Relaxed crystal structures

Y2Fe6Co9Al2 (R-3m), relaxed in r2SCAN:
{"group": "R-3m", "cell": {"a": 8.433, "c": 12.327}, "sites": [["Y", "6c", 0, 0, 0.3497], ["Al", "6c", 0, 0, 0.1032], ["Co", "9d", 0.5, 0, 0.5], ["Fe", "18f", 0.3007, 0, 0], ["Co", "18h", 0.1655, 0.8345, 0.1738]]}
